Relaxed structures from a DFT study of these cases:
- an inhibitor layer of 2,2,6,6-tetramethyl-3,5-heptanedione (enol) (bound by Hthd → C11H19O2* + ½ H2) on bare Ru(0001)
- a full inhibitor layer of 2,2,6,6-tetramethyl-3,5-heptanedione (enol) (bound by Hthd → C11H19O2* + ½ H2) on bare Ru(0001)

They can include metastable forms and reference structures, such as a clean host or a free molecule. Learned potentials proposed many of the starting structures, and made any amorphous part.

A slab (C22H38O4Ru100), relaxed in r2SCAN+rVV10 with the first 50 atoms held:
164
Lattice="13.485 0 0 -6.7425 11.6784 0 0 0 27.5" pbc="T T F"
Ru 0 1.557 6
Ru 2.697 1.557 6
Ru 5.394 1.557 6
Ru 8.091 1.557 6
Ru 10.788 1.557 6
Ru -1.349 3.893 6
Ru 1.348 3.893 6
Ru 4.045 3.893 6
Ru 6.742 3.893 6
Ru 9.439 3.893 6
Ru -2.697 6.229 6
Ru 0 6.229 6
Ru 2.697 6.229 6
Ru 5.394 6.229 6
Ru 8.091 6.229 6
Ru -4.046 8.564 6
Ru -1.349 8.564 6
Ru 1.348 8.564 6
Ru 4.045 8.564 6
Ru 6.742 8.564 6
Ru -5.394 10.9 6
Ru -2.697 10.9 6
Ru 0 10.9 6
Ru 2.697 10.9 6
Ru 5.394 10.9 6
Ru 1.348 0.779 8.126
Ru 4.045 0.779 8.126
Ru 6.742 0.779 8.126
Ru 9.439 0.779 8.126
Ru 12.136 0.779 8.126
Ru 0 3.114 8.126
Ru 2.697 3.114 8.126
Ru 5.394 3.114 8.126
Ru 8.091 3.114 8.126
Ru 10.788 3.114 8.126
Ru -1.349 5.45 8.126
Ru 1.348 5.45 8.126
Ru 4.045 5.45 8.126
Ru 6.742 5.45 8.126
Ru 9.439 5.45 8.126
Ru -2.697 7.786 8.126
Ru 0 7.786 8.126
Ru 2.697 7.786 8.126
Ru 5.394 7.786 8.126
Ru 8.091 7.786 8.126
Ru -4.046 10.121 8.126
Ru -1.349 10.121 8.126
Ru 1.348 10.121 8.126
Ru 4.045 10.121 8.126
Ru 6.742 10.121 8.126
Ru -1.35 3.896 10.249
Ru 4.035 3.893 10.249
Ru 9.441 3.892 10.25
Ru 5.392 6.236 10.241
Ru -1.349 8.551 10.24
Ru 1.351 8.571 10.243
Ru 4.043 8.571 10.231
Ru 6.737 8.569 10.243
Ru -2.691 10.907 10.249
Ru -0.009 1.554 10.268
Ru 2.705 1.551 10.273
Ru 5.384 1.558 10.259
Ru 8.081 1.561 10.253
Ru 10.807 1.556 10.262
Ru 1.343 3.889 10.257
Ru 6.744 3.901 10.254
Ru -2.698 6.232 10.252
Ru 0.002 6.227 10.252
Ru 2.693 6.231 10.252
Ru 8.097 6.233 10.255
Ru -4.044 8.571 10.257
Ru -5.387 10.908 10.257
Ru -0.006 10.914 10.257
Ru 2.699 10.903 10.259
Ru 5.389 10.902 10.271
Ru 1.344 0.802 12.298
Ru 6.7 0.786 12.332
Ru 9.418 0.808 12.287
Ru -0.001 3.135 12.305
Ru 2.66 3.132 12.306
Ru 10.804 3.146 12.29
Ru 5.385 3.162 12.293
Ru 8.105 3.157 12.273
Ru 1.349 5.442 12.306
Ru 9.449 5.43 12.305
Ru -1.348 5.452 12.304
Ru 4.017 5.479 12.286
Ru 6.763 5.472 12.279
Ru 5.363 7.747 12.285
Ru -2.7 7.754 12.296
Ru 0.013 7.751 12.283
Ru 2.675 7.762 12.293
Ru 8.107 7.769 12.288
Ru -4.025 10.129 12.294
Ru -1.31 10.068 12.291
Ru 1.359 10.094 12.286
Ru 6.789 10.089 12.322
Ru 12.141 0.755 12.389
Ru 4.034 10.121 12.424
Ru 4.014 0.799 12.505
H 8.767 1.238 14.151
H 5.14 3.956 14.198
O 6.231 0.854 14.327
O 11.941 0.236 14.383
O 6.844 9.513 14.4
O -1.296 9.883 14.38
C 4.932 1.116 14.476
C 4.48 9.562 14.508
H 1.369 10.515 14.451
C 4.23 11.016 14.491
C -2.82 11.674 14.537
H 2.813 3.003 14.695
H 6.452 6.184 14.742
C 5.764 9.002 14.833
H 3.649 9.003 14.908
H 3.017 0.289 15.048
H 10.272 1.878 14.951
H 6.598 3.192 14.961
C -2.269 10.416 14.973
C 9.414 1.218 15.068
C 5.551 3.454 15.112
H 7.797 7.261 15.133
H -3.961 8.339 15.09
H 4.069 6.812 15.339
H -2.313 7.753 15.356
C 1.84 10.592 15.449
C 3.079 11.478 15.432
C 4.702 2.258 15.505
C 6.873 6.833 15.519
C 3.253 2.704 15.659
H 8.734 1.638 15.816
C -3.147 8.288 15.818
H 2.027 9.582 15.815
H 5.491 4.242 15.868
C 5.866 7.913 15.917
H 2.608 1.935 16.089
H 1.072 11.046 16.079
C 4.529 7.241 16.235
C -2.725 9.703 16.243
H 3.205 3.579 16.313
H -4.76 10.467 16.278
H 7.12 6.211 16.385
H -3.491 7.721 16.686
H 3.819 7.928 16.702
H -0.694 9.08 16.699
H 6.272 1.439 16.767
C 3.68 11.5 16.85
H 11.336 0.418 16.871
C 5.232 1.757 16.86
H 4.706 6.429 16.945
C -3.894 10.392 16.939
H 7.402 8.985 17.01
H 4.644 0.919 17.23
C 6.393 8.621 17.178
C -1.518 9.597 17.19
H 3.91 10.487 17.185
H -3.64 11.394 17.286
H 5.764 9.466 17.462
H -1.17 10.581 17.511
H 9.704 0.253 17.551
H 5.176 2.559 17.599
H -4.184 9.808 17.814
H 6.411 7.91 18.007
H -1.809 9.03 18.077
